Relaxed structures: P-3m1 Ta2C(10-10) on Pnma Nb2C(100)

1 cell of Ta2C(10-10) on 1 of Nb2C(100), with [1-210] along [010]; the film is strained by +0.6% and −0.5% in the plane and −0.2% along its normal. The learned potential PET-MAD placed the film on the substrate, for up to three pairs of terminations. DFT then relaxed up to 6 Å on each side of the interface, with the rest of the substrate held and the rest of the film rigid, and the same atoms of each slab alone.

The interface (11 C, 12 Nb and 10 Ta atoms), relaxed in r2SCAN+rVV10:
33
Lattice="3.0879 0 0 0 4.9641 0 0 0 43.2" pbc="T T F"
Nb 2.319 3.663 7.423
C 0.776 2.401 7.998
Nb 2.32 1.126 8.864
Nb 0.774 3.662 9.962
C 2.317 4.945 10.787
Nb 0.772 1.238 11.616
Nb 2.316 3.741 12.635
C 0.772 0.051 13.492
Nb 2.316 1.32 14.358
Nb 0.772 3.802 15.379
C 2.316 2.533 16.245
Nb 0.772 1.258 17.103
Nb 2.316 3.703 18.111
C 0.772 2.429 18.964
Nb 2.317 1.164 19.837
Nb 0.773 3.644 20.845
C 2.317 4.91 21.716
Nb 0.773 1.222 22.579
Ta 2.317 3.707 23.541
C 0.774 0 24.423
Ta 2.318 1.266 25.305
Ta 0.774 3.72 26.234
C 2.318 0.022 27.117
Ta 0.774 1.279 28.008
Ta 2.318 3.735 28.923
C 0.774 0.038 29.817
Ta 2.318 1.308 30.71
Ta 0.773 3.76 31.638
C 2.319 0.047 32.526
Ta 0.775 1.366 33.337
Ta 2.32 3.849 34.367
C 0.779 0.135 35.268
Ta 2.323 1.394 35.84

The slab of Pnma Nb2C(100) alone (6 C and 12 Nb atoms), relaxed in r2SCAN+rVV10:
18
Lattice="3.0879 0 0 0 4.9641 0 0 0 28" pbc="T T F"
Nb 2.319 3.663 6.555
C 0.776 2.401 7.129
Nb 2.32 1.126 7.995
Nb 0.774 3.662 9.094
C 2.317 4.945 9.918
Nb 0.772 1.238 10.748
Nb 2.316 3.741 11.766
C 0.772 0.051 12.623
Nb 2.316 1.32 13.489
Nb 0.772 3.802 14.511
C 2.316 2.533 15.377
Nb 0.772 1.258 16.234
Nb 2.316 3.689 17.257
C 0.772 2.433 18.112
Nb 2.316 1.149 18.947
Nb 0.773 3.62 20.052
C 2.317 4.866 20.92
Nb 0.773 1.174 21.532

The strained slab of P-3m1 Ta2C(10-10) alone (5 C and 10 Ta atoms), relaxed in r2SCAN+rVV10:
15
Lattice="3.0879 0 0 0 4.9641 0 0 0 25.6" pbc="T T F"
Ta 2.32 3.612 6.733
C 0.776 4.896 7.327
Ta 2.32 1.161 8.229
Ta 0.776 3.656 9.254
C 2.32 4.964 10.096
Ta 0.776 1.257 10.97
Ta 2.32 3.712 11.906
C 0.776 0.016 12.8
Ta 2.321 1.286 13.693
Ta 0.776 3.738 14.621
C 2.321 0.025 15.509
Ta 0.777 1.343 16.32
Ta 2.323 3.826 17.35
C 0.781 0.113 18.251
Ta 2.325 1.372 18.823

The interface (11 C, 12 Nb and 10 Ta atoms), relaxed in r2SCAN+rVV10:
33
Lattice="3.0879 0 0 0 4.9641 0 0 0 43.2" pbc="T T F"
Nb 0.775 3.639 7.424
C 2.316 4.913 8.007
Nb 0.772 1.185 8.88
Nb 2.316 3.706 9.967
C 0.771 0.061 10.764
Nb 2.316 1.32 11.623
Nb 0.772 3.802 12.646
C 2.316 2.533 13.512
Nb 0.772 1.258 14.37
Nb 2.316 3.706 15.377
C 0.772 2.431 16.234
Nb 2.316 1.162 17.1
Nb 0.771 3.642 18.122
C 2.315 4.91 18.983
Nb 0.771 1.215 19.842
Nb 2.314 3.735 20.853
C 0.77 0.047 21.698
Nb 2.314 1.314 22.577
Ta 0.77 3.813 23.57
C 2.314 2.551 24.448
Ta 0.77 1.278 25.305
Ta 2.313 3.773 26.259
C 0.769 2.503 27.136
Ta 2.313 1.244 28.023
Ta 0.769 3.752 28.945
C 2.313 2.484 29.839
Ta 0.77 1.214 30.733
Ta 2.313 3.726 31.66
C 0.77 2.475 32.549
Ta 2.314 1.157 33.359
Ta 0.772 3.638 34.39
C 2.318 2.388 35.29
Ta 0.775 1.129 35.862

The slab of Pnma Nb2C(100) alone (6 C and 12 Nb atoms), relaxed in r2SCAN+rVV10:
18
Lattice="3.0879 0 0 0 4.9641 0 0 0 28" pbc="T T F"
Nb 0.775 3.639 6.548
C 2.316 4.913 7.131
Nb 0.772 1.185 8.004
Nb 2.316 3.706 9.091
C 0.771 0.061 9.888
Nb 2.316 1.32 10.748
Nb 0.772 3.802 11.771
C 2.316 2.533 12.636
Nb 0.772 1.258 13.494
Nb 2.316 3.706 14.501
C 0.772 2.431 15.358
Nb 2.316 1.162 16.224
Nb 0.772 3.644 17.258
C 2.316 4.907 18.116
Nb 0.772 1.254 18.938
Nb 2.316 3.803 20.022
C 0.772 0.07 20.915
Nb 2.316 1.344 21.506
